Relaxed structures from a DFT study of the aqueous equilibrium [Ni(SO4)(H2O)5] ⇌ [Ni(SO4)(OH)(H2O)4]⁻ + H⁺; ligand, in any protonation state: sulfate

They can include metastable forms and fragments. Learned potentials proposed many of the starting structures.

A dissolved species (10 H, 1 Ni, 9 O and 1 S atoms, triplet), relaxed in B3LYP-D4 in a continuum of water:
21
pbc="F F F"
Ni -0.093 0.107 -0.464
O 0.19 1.145 1.291
S 0.295 0.473 2.644
O -0.975 -0.27 2.884
O 0.513 1.497 3.669
O 1.431 -0.49 2.589
O 1.37 -1.293 0.058
O -0.292 -0.874 -2.307
O -1.592 1.471 -1.027
O 1.303 1.39 -1.36
O -1.582 -1.059 0.42
H -2.468 1.063 -1.121
H 2.208 -1.132 -0.402
H 1.95 1.727 -0.718
H -0.095 -1.824 -2.254
H -1.49 -0.89 1.399
H 1.547 -1.105 1.023
H 1.829 0.975 -2.063
H -1.425 1.919 -1.872
H -1.442 -2.011 0.3
H -1.183 -0.82 -2.69

A dissolved species (8 H, 1 Ni, 8 O and 1 S atoms, triplet), relaxed in B3LYP-D4 in a continuum of water:
18
pbc="F F F"
Ni 0.14 0.13 -0.14
O -1.913 -0.213 -0.52
S -1.878 -1.594 0.109
O -0.393 -1.904 0.113
O -2.357 -1.499 1.503
O -2.631 -2.565 -0.676
O 0.178 2.181 -0.466
O 0.633 -0.213 -2.14
O -0.362 0.507 1.874
O 2.171 0.049 0.296
H 0.325 2.702 0.341
H 0.859 2.478 -1.092
H -0.15 -0.293 -2.708
H 1.171 0.487 -2.545
H -1.085 -0.117 2.103
H 0.359 0.308 2.493
H 2.532 -0.853 0.289
H 2.403 0.408 1.168

A dissolved species (10 H, 1 Ni, 9 O and 1 S atoms, triplet), relaxed in B3LYP-D4 in a continuum of water:
21
pbc="F F F"
Ni -0.086 0.411 -0.255
O 0.995 -1.266 0.246
S 0.516 -2.287 1.258
O 1.518 -3.348 1.378
O -0.79 -2.824 0.781
O 0.316 -1.582 2.556
O 0.253 -0.043 -2.278
O -0.481 0.824 1.759
O -1.074 2.146 -0.891
O 1.671 1.555 -0.13
O -1.88 -0.664 -0.328
H 0.94 -0.723 -2.376
H 0.555 0.707 -2.815
H 0.081 1.539 2.096
H -0.19 -0.001 2.239
H -2.041 2.061 -0.847
H -0.865 2.93 -0.356
H 1.946 1.946 -0.976
H 2.418 0.998 0.145
H -1.641 -1.561 0.038
H -2.16 -0.819 -1.244

A dissolved species (10 H, 1 Ni, 9 O and 1 S atoms, triplet), relaxed in B3LYP-D4 in a continuum of water:
21
pbc="F F F"
Ni -0.218 0.124 -0.39
O 1.374 -0.98 0.3
S 1.711 -1.128 1.769
O 0.525 -1.718 2.452
O 1.973 0.233 2.317
O 2.886 -1.992 1.903
O 1.027 0.982 -1.854
O 0.278 1.699 0.886
O -1.853 1.169 -1.187
O -0.66 -1.458 -1.696
O -1.491 -0.694 1.056
H 0.657 0.967 -2.751
H 1.227 1.916 -1.676
H 0.93 1.308 1.532
H -0.472 2.007 1.418
H -1.624 2.05 -1.526
H -2.559 1.322 -0.537
H -0.859 -1.189 -2.607
H 0.088 -2.073 -1.767
H -2.068 -1.378 0.681
H -0.873 -1.169 1.679

A dissolved species with 12 outer waters (34 H, 1 Ni, 21 O and 1 S atoms, triplet), relaxed in B3LYP-D4 in a continuum of water:
57
pbc="F F F"
Ni 0.032 0.38 -0.021
O 1.534 -0.802 0.793
S 1.611 -1.243 2.238
O 0.459 -2.14 2.506
O 1.532 -0.035 3.095
O 2.893 -1.945 2.418
O 1.609 1.582 -0.687
O -0.186 1.581 1.693
O -1.3 1.664 -1.021
O -0.013 -0.79 -1.778
O -1.401 -0.858 0.87
H 1.362 2.248 -1.347
H 2.342 1.034 -1.096
H 0.328 1.144 2.408
H -1.151 1.551 1.944
H -1.194 2.569 -0.647
H -2.241 1.391 -0.87
H 0.078 -0.202 -2.566
H 0.697 -1.471 -1.809
H -1.901 -1.359 0.188
H -0.929 -1.503 1.437
O -0.629 3.951 0.378
H -0.192 3.31 0.98
H 0.06 4.568 0.087
O -0.161 1.281 -3.53
H -0.691 1.598 -2.765
H -0.792 1.195 -4.26
O 4.756 -1.148 0.494
H 4.115 -1.459 1.174
H 5.244 -1.941 0.228
O -2.295 -4.37 -0.59
H -2.229 -5.062 -1.266
H -1.394 -4.328 -0.174
O -2.86 1.658 2.08
H -3.022 2.622 1.958
H -3.207 1.242 1.266
O 3.588 0.102 -1.652
H 3.195 -0.602 -2.191
H 3.992 -0.371 -0.88
O 1.847 -2.67 -1.146
H 2.735 -2.858 -1.484
H 1.964 -2.028 -0.404
O -2.623 -1.795 -1.416
H -1.74 -1.539 -1.759
H -2.559 -2.763 -1.211
O 0.187 -4.199 0.546
H 0.236 -3.552 1.281
H 0.79 -3.824 -0.131
O 3.029 2.091 1.784
H 2.607 1.393 2.322
H 2.557 2.032 0.93
O -3.724 0.602 -0.494
H -3.523 -0.303 -0.826
H -4.525 0.888 -0.959
O -3.021 4.405 1.676
H -3.698 4.68 1.04
H -2.178 4.396 1.166

A dissolved species (9 H, 1 Ni, 9 O and 1 S atoms, charge -1, triplet), relaxed in B3LYP-D4 in a continuum of water:
20
pbc="F F F"
Ni 0.675 -0.268 0.17
O -1.073 0.703 0.827
S -2.333 0.829 0.008
O -2.822 -0.546 -0.303
O -1.991 1.53 -1.264
O -3.335 1.583 0.771
O 0.474 0.64 -1.744
O 0.738 -1.11 2.134
O 2.394 -1.156 -0.257
O 1.707 1.449 0.936
O -0.53 -1.896 -0.488
H 1.28 2.284 0.683
H -0.141 -1.05 2.544
H 2.503 -1.189 -1.218
H -1.458 -1.534 -0.498
H 1.118 1.355 -1.862
H 0.942 -2.058 2.115
H -0.331 -2.141 -1.404
H 2.601 1.497 0.56
H -0.42 1.08 -1.71

A dissolved species (7 H, 1 Ni, 8 O and 1 S atoms, charge -1, triplet), relaxed in B3LYP-D4 in a continuum of water:
17
pbc="F F F"
Ni 0.693 -0.102 -0.688
O 0.735 -0.041 1.366
S -0.502 -0.163 2.232
O -1.123 -1.489 1.956
O -0.115 -0.038 3.64
O -1.445 0.921 1.834
O -1.052 1.013 -0.787
O 1.912 1.62 -0.587
O -0.261 -1.967 -0.522
O 1.397 -0.45 -2.44
H -1.364 1.074 0.161
H -1.759 0.559 -1.271
H 1.635 2.224 0.122
H 1.906 2.153 -1.398
H -0.968 -2.111 -1.171
H -0.699 -1.95 0.372
H 1.011 -1.253 -2.818

A dissolved species (9 H, 1 Ni, 9 O and 1 S atoms, charge -1, triplet), relaxed in B3LYP-D4 in a continuum of water:
20
pbc="F F F"
Ni 0.538 -0.274 0.191
O -1.205 0.722 0.747
S -2.451 0.784 -0.104
O -2.91 -0.613 -0.352
O -2.092 1.426 -1.402
O -3.479 1.559 0.601
O 0.401 0.546 -1.761
O 0.543 -1.059 2.171
O 2.362 -1.039 -0.097
O 1.805 1.361 0.868
O -0.599 -1.939 -0.436
H 1.787 2.13 0.277
H 1.443 -1.227 2.494
H 2.535 -1.144 -1.043
H -1.534 -1.597 -0.478
H 1.045 1.259 -1.894
H 0.155 -0.44 2.811
H -0.377 -2.21 -1.34
H 2.527 0.781 0.53
H -0.496 0.978 -1.783

A dissolved species (9 H, 1 Ni, 9 O and 1 S atoms, charge -1, triplet), relaxed in B3LYP-D4 in a continuum of water:
20
pbc="F F F"
Ni -0.187 -0.514 -0.23
O 0.17 1.537 -0.34
S 1.047 2.289 0.633
O 2.415 1.698 0.573
O 1.069 3.71 0.267
O 0.486 2.098 2.002
O 1.866 -0.87 0.106
O 0.175 -0.532 -2.329
O -0.798 -2.414 -0.343
O -0.495 -0.374 1.862
O -2.329 -0.272 -0.548
H 2.016 -1.416 0.893
H 2.241 0.027 0.324
H -0.163 0.261 -2.775
H -0.268 -1.278 -2.764
H -0.744 -2.838 0.525
H -0.206 0.554 2.085
H -1.439 -0.417 2.081
H -2.304 -1.259 -0.574
H -2.553 0.008 -1.449

A dissolved species (9 H, 1 Ni, 9 O and 1 S atoms, charge -1, triplet), relaxed in B3LYP-D4 in a continuum of water:
20
pbc="F F F"
Ni 0.599 -0.009 -0.188
O -0.824 0.891 1.04
S -2.106 0.221 1.475
O -2.878 -0.136 0.25
O -1.747 -1.026 2.212
O -2.867 1.139 2.329
O 2.043 0.741 1.186
O -0.932 -0.723 -1.47
O 2.082 -0.556 -1.413
O 0.868 1.787 -1.393
O 0.473 -1.784 0.947
H -0.355 -1.672 1.49
H 2.899 0.908 0.76
H 1.781 1.593 1.57
H -1.774 -0.53 -0.972
H -0.981 -0.206 -2.289
H 1.768 -1.227 -2.035
H 1.499 1.202 -1.877
H 0.135 1.947 -2.008
H 0.317 -2.56 0.386

A dissolved species (7 H, 1 Ni, 8 O and 1 S atoms, charge -1, triplet), relaxed in B3LYP-D4 in a continuum of water:
17
pbc="F F F"
Ni -0.148 0.246 -0.912
O -1.06 0.645 0.886
S -0.915 -0.228 2.115
O -1.484 -1.567 1.795
O 0.541 -0.363 2.409
O -1.625 0.398 3.234
O 0.31 2.305 -0.947
O -0.001 0.245 -2.826
O 1.629 -0.315 -0.006
O -0.95 -1.696 -0.815
H 2.317 0.362 -0.104
H 1.404 -0.343 0.967
H 0.637 2.646 -0.099
H 0.988 2.539 -1.601
H -0.151 -0.64 -3.187
H -0.313 -2.388 -1.053
H -1.18 -1.845 0.142

A dissolved species (7 H, 1 Ni, 8 O and 1 S atoms, charge -1, triplet), relaxed in B3LYP-D4 in a continuum of water:
17
pbc="F F F"
Ni 0.145 -0.708 0.532
O 1.634 0.46 -0.318
S 1.35 1.76 -1.04
O 0.751 2.707 -0.057
O 2.601 2.289 -1.59
O 0.362 1.478 -2.121
O 1.183 -2.319 0.423
O -0.57 1.001 1.492
O -1.117 -0.466 -1.092
O -1.276 -1.777 1.673
H -2.181 -1.428 1.624
H -0.667 0.242 -1.636
H 1.982 -2.166 -0.102
H -1.533 1.114 1.456
H -0.179 1.779 1.005
H -1.141 -1.259 -1.651
H -1.344 -2.707 1.404

A dissolved species (7 H, 1 Ni, 8 O and 1 S atoms, charge -1, triplet), relaxed in B3LYP-D4 in a continuum of water:
17
pbc="F F F"
Ni -0.059 0.191 0.341
O 1.463 -1.337 0.125
S 2.228 -0.544 -0.909
O 1.706 0.862 -0.725
O 3.671 -0.619 -0.687
O 1.85 -1.022 -2.261
O -1.59 -1.002 1.181
O -0.813 -0.404 -1.594
O -1.255 1.915 0.111
O 0.493 0.806 2.128
H -2.483 -0.827 0.84
H 1.431 0.61 2.255
H -1.415 -1.163 -1.539
H -1.423 2.342 0.967
H -2.132 1.754 -0.274
H -1.644 -0.832 2.136
H -0.029 -0.728 -2.094

A dissolved species (5 H, 1 Ni, 7 O and 1 S atoms, charge -1, triplet), relaxed in B3LYP-D4 in a continuum of water:
14
pbc="F F F"
Ni -0.229 -0.752 0.965
O 1.437 0.279 0.557
S 1.631 1.038 -0.749
O 2.923 1.72 -0.708
O 0.505 2.002 -0.88
O 1.571 0.043 -1.856
O -0.024 -1.778 -0.783
O -1.506 0.707 0.29
O -1.129 -1.499 2.414
H -2.03 -1.17 2.547
H -0.9 1.355 -0.168
H -0.852 -1.937 -1.264
H -1.943 1.197 1.005
H 0.547 -1.207 -1.372

A dissolved species (3 H, 1 Ni, 6 O and 1 S atoms, charge -1, triplet), relaxed in B3LYP-D4 in a continuum of water:
11
pbc="F F F"
Ni 0.688 -0.34 0.446
O 0.192 1.642 0.374
S 0.104 1.7 -1.15
O 0.507 0.267 -1.497
O -1.266 1.967 -1.578
O 1.064 2.656 -1.691
O -1.176 -1.12 0.81
O 1.713 -1.528 1.418
H -1.857 -0.903 0.152
H 1.218 -2.25 1.833
H -1.187 -2.089 0.885

A dissolved species (5 H, 1 Ni, 7 O and 1 S atoms, charge -1, triplet), relaxed in B3LYP-D4 in a continuum of water:
14
pbc="F F F"
Ni -0.391 -0.644 0.942
O 1.2 0.548 0.737
S 1.558 1.212 -0.586
O 2.757 2.026 -0.393
O 0.393 2.041 -1
O 1.783 0.129 -1.582
O 0.157 -1.762 -0.686
O -1.652 0.571 -0.131
O -1.473 -1.4 2.257
H -2.42 -1.224 2.157
H -1.048 1.265 -0.519
H 0.839 -1.206 -1.16
H -2.296 1.043 0.421
H 0.594 -2.598 -0.457

A dissolved species (5 H, 1 Ni, 7 O and 1 S atoms, charge -1, triplet), relaxed in B3LYP-D4 in a continuum of water:
14
pbc="F F F"
Ni -0.51 -0.567 0.892
O 1.135 0.546 0.714
S 1.561 1.172 -0.61
O 2.789 1.935 -0.389
O 0.447 2.041 -1.071
O 1.77 0.063 -1.581
O -0.015 -1.703 -0.736
O -1.697 0.718 -0.179
O -1.769 -1.17 2.141
H -1.415 -1.858 2.725
H -1.054 1.368 -0.577
H 0.72 -1.201 -1.191
H -2.306 1.234 0.374
H 0.343 -2.577 -0.513

A dissolved species (9 H, 1 Ni, 9 O and 1 S atoms, charge -1, triplet), relaxed in B3LYP-D4 in a continuum of water:
20
pbc="F F F"
Ni -0.311 0.034 -0.589
O 1.857 -0.798 3.215
S 1.172 0.072 2.251
O 0.711 -0.751 1.075
O -0.027 0.712 2.867
O 2.089 1.133 1.742
O -1.279 0.554 -2.238
O 1.071 1.652 -0.667
O 1.019 -1.171 -1.758
O -1.666 -1.603 -0.328
O -1.505 1.233 0.704
H 1.584 1.571 0.183
H 1.214 -2.029 -1.347
H -1.412 1.512 -2.244
H -1.226 -2.431 -0.077
H -2.404 0.875 0.761
H -1.103 1.102 1.606
H 0.632 -1.383 -2.622
H 1.716 1.517 -1.378
H -2.131 -1.802 -1.157

A dissolved species (7 H, 1 Ni, 8 O and 1 S atoms, charge -1, triplet), relaxed in B3LYP-D4 in a continuum of water:
17
pbc="F F F"
Ni -0.798 -0.058 -0.527
O 1.157 -0.654 -0.749
S 2.313 -0.047 0.018
O 2.011 -0.175 1.473
O 3.546 -0.757 -0.331
O 2.398 1.395 -0.347
O -0.622 0.12 1.531
O -0.162 1.916 -0.875
O -1.237 -2.121 -0.485
O -2.595 0.257 -1.124
H -0.643 -2.626 0.092
H -0.562 2.563 -0.274
H 0.353 -0.013 1.703
H -2.759 1.203 -1.246
H 0.815 1.919 -0.679
H -1.078 -0.598 1.998
H -2.136 -2.324 -0.177

A dissolved species (9 H, 1 Ni, 9 O and 1 S atoms, charge -1, triplet), relaxed in B3LYP-D4 in a continuum of water:
20
pbc="F F F"
Ni -0.214 -0.055 -0.563
O 1.991 -0.698 3.235
S 1.288 0.123 2.243
O 0.833 -0.754 1.101
O 0.081 0.766 2.838
O 2.186 1.176 1.686
O -1.273 0.304 -2.216
O 1.13 1.568 -0.731
O 1.131 -1.255 -1.701
O -1.649 -1.678 -0.453
O -1.462 1.119 0.69
H 0.667 2.419 -0.784
H 1.376 -2.074 -1.241
H -1.811 1.1 -2.103
H -1.267 -2.544 -0.667
H -2.34 0.719 0.785
H -1.032 1.053 1.587
H 0.745 -1.543 -2.545
H 1.614 1.579 0.141
H -1.995 -1.325 -1.302

A dissolved species (9 H, 1 Ni, 9 O and 1 S atoms, charge -1, triplet), relaxed in B3LYP-D4 in a continuum of water:
20
pbc="F F F"
Ni 0.508 -0.146 -0.008
O -1.182 -0.522 1.157
S -2.519 0.138 0.92
O -2.328 1.615 1.015
O -2.971 -0.213 -0.458
O -3.478 -0.336 1.925
O 0.164 1.939 0.128
O -0.655 -0.198 -1.77
O 1.866 -0.2 1.462
O 0.763 -2.244 -0.285
O 2.363 0.273 -1.069
H -0.563 0.611 -2.295
H 0.989 -2.49 -1.197
H -0.759 1.997 0.498
H 2.731 0.184 -0.155
H 1.729 0.526 2.087
H -1.599 -0.203 -1.447
H 2.702 -0.492 -1.562
H 0.743 2.334 0.798
H 1.499 -2.573 0.256

A dissolved species with 12 outer waters (33 H, 1 Ni, 21 O and 1 S atoms, charge -1, triplet), relaxed in B3LYP-D4 in a continuum of water:
56
pbc="F F F"
Ni 0.458 -0.109 -0.001
O -1.524 0.611 0.023
S -2.461 0.641 -1.159
O -2.667 -0.739 -1.642
O -1.871 1.494 -2.21
O -3.749 1.219 -0.682
O 0.766 0.89 -1.865
O 0.086 -1.111 1.871
O 2.374 -0.702 0.156
O 1.038 1.648 1.05
O -0.204 -1.798 -1.114
H 0.301 2.226 1.39
H 0.837 -0.86 2.451
H 2.473 -1.655 0.008
H -1.136 -1.604 -1.375
H 1.401 1.636 -1.729
H -0.729 -0.765 2.305
H 0.316 -1.814 -1.962
H 1.562 1.375 1.829
H -0.101 1.279 -2.128
O 3.82 -2.206 -2.508
H 3.562 -2.73 -1.718
H 4.081 -1.331 -2.146
O 4.201 0.342 -1.283
H 5.017 0.355 -0.761
H 3.481 -0.069 -0.667
O 2.667 2.66 -1.039
H 2.226 2.47 -0.184
H 3.338 1.943 -1.129
O -0.843 3.333 1.959
H -1.801 3.217 1.736
H -0.815 3.42 2.923
O -3.497 3.114 1.312
H -3.993 2.743 2.057
H -3.606 2.452 0.59
O 0.422 -3.717 0.731
H 0.103 -3.207 -0.049
H 0.368 -3.03 1.424
O 1.29 -1.432 -3.329
H 1.246 -0.506 -3.008
H 2.202 -1.733 -3.094
O -4.957 -0.188 1.49
H -4.145 -0.183 2.035
H -4.663 0.264 0.673
O 2.989 -3.696 -0.261
H 3.622 -3.85 0.456
H 2.094 -3.771 0.156
O -2.296 0.078 2.557
H -2.118 0.412 1.644
H -2.209 0.853 3.131
O -5.97 1.295 -2.347
H -6.367 0.414 -2.29
H -5.179 1.247 -1.767
O 2.546 -0.095 2.661
H 3.355 -0.334 3.134
H 2.656 -0.399 1.697

A dissolved species with 12 outer waters (33 H, 1 Ni, 21 O and 1 S atoms, charge -1, triplet), relaxed in B3LYP-D4 in a continuum of water:
56
pbc="F F F"
Ni 0.659 -0.082 0.391
O -1.262 0.762 0.61
S -2.517 0.397 -0.138
O -2.715 -1.073 -0.031
O -2.347 0.788 -1.555
O -3.645 1.112 0.493
O 0.568 0.482 -1.657
O 0.423 -0.596 2.445
O 2.546 -0.783 0.287
O 1.51 1.83 0.922
O -0.132 -1.956 -0.131
H 0.823 2.439 1.303
H 1.301 -0.896 2.791
H 3.127 -0.058 0.018
H -1.109 -1.841 -0.106
H 1.102 1.299 -1.807
H 0.12 0.15 3.018
H 0.052 -2.221 -1.068
H 2.186 1.722 1.61
H -0.36 0.725 -1.843
O 2.969 -1.459 2.765
H 2.923 -1.186 1.787
H 3.579 -0.832 3.181
O 3.368 -2.829 -1.077
H 4.312 -2.912 -0.881
H 3.048 -2.03 -0.53
O -1.895 -0.999 -3.64
H -1.208 -1.624 -3.314
H -2.11 -0.432 -2.867
O -0.306 0.689 -5.14
H -0.903 0.082 -4.635
H -0.668 0.699 -6.038
O -2.113 -1.905 2.623
H -2.414 -1.754 1.703
H -1.185 -1.587 2.611
O -0.689 3.118 1.796
H -1.049 2.35 1.291
H -0.684 2.763 2.713
O -3.271 0.532 3.361
H -3.481 0.846 2.459
H -2.953 -0.39 3.216
O -0.754 1.41 3.955
H -1.702 1.14 3.823
H -0.627 1.479 4.913
O 2.618 -2.035 -3.533
H 3.013 -2.349 -2.674
H 2.993 -2.611 -4.215
O 2.131 2.725 -1.619
H 3.05 2.56 -1.88
H 2.098 2.546 -0.653
O -3.454 3.83 1.24
H -2.517 3.835 1.515
H -3.583 2.907 0.935
O 0.119 -2.681 -2.743
H 1.012 -2.462 -3.122
H 0.001 -3.632 -2.881
